Orthorhombic W4Pd from first principles

W4Pd was built from V4Pd (Fmmm; itself a constructed crystal) by replacing V by W.

How was it computed?
Structure relaxed by PBEsol in a DFT program. Relaxed separately: the hybrid HSE06, the machine-learned potential PET-OMat-S and the hybrid HSE03.

Computing times, on virtual CPUs of a shared AMD EPYC server
Method | k-points | One run
PBEsol | 14×14×14 | 87 s on 1 CPU
r2SCAN | 14×14×14 | 78 s on 1 CPU
HSE06 | 11×11×11 | 38 s on 12 CPUs
HSE03 | 11×11×11 | 38 s on 12 CPUs
PET-OMat-S | n/a | under 1 s on 1 CPU
One run is the wall time to compute the 5-atom cell from scratch, at fixed geometry with those k-points, plus any analysis of its bands, orbitals and charges, which differs between methods.

A machine-learned potential finds that this structure, once disturbed, distorts and gains at least 11 meV per atom. HSE06 tends to make a metal's bands too wide and its moments too large, so a GGA is often nearer to measurement. HSE03 tends to make a metal's bands too wide and its moments too large, so a GGA is often nearer to measurement. HSE03 is the screened hybrid HSE with about the range that was first printed for it, which is shorter than HSE06's. The density of states is a broadened average over interpolated bands, and can be 20% or more from the value at the Fermi level itself.

Where are the atoms?
data_W4Pd
_symmetry_space_group_name_H-M 'Fmmm'
_symmetry_Int_Tables_number 69
_cell_length_a 3.203
_cell_length_b 4.364
_cell_length_c 22.066
_cell_angle_alpha 90
_cell_angle_beta 90
_cell_angle_gamma 90
loop_
_atom_site_label
_atom_site_fract_x
_atom_site_fract_y
_atom_site_fract_z
W1 0 0 0.1992
W2 0 0 0.4012
Pd1 0 0 0

What does the calculation predict?
Formation energy (eV/atom): PBEsol gives 0.050, HSE06 gives 0.080, PET-OMat-S gives 0.060
Volume per atom (Å³): PBEsol gives 15.42, HSE06 gives 15.55, PET-OMat-S gives 15.93, HSE03 gives 15.57
Density of states at E_F (states/eV per atom): PBEsol gives 0.56, HSE06 gives 0.47, HSE03 gives 0.50
Highest phonon at Γ (cm⁻¹): PBEsol gives 217, HSE06 gives 220, PET-OMat-S gives 203

It has no band gap in PBEsol, and the states at the Fermi level are mainly W d. It has none in HSE06 or HSE03 either.

What is known of its stability?
At 0 K, PBEsol finds it unstable against strain. In PBEsol it is unstable against its elements.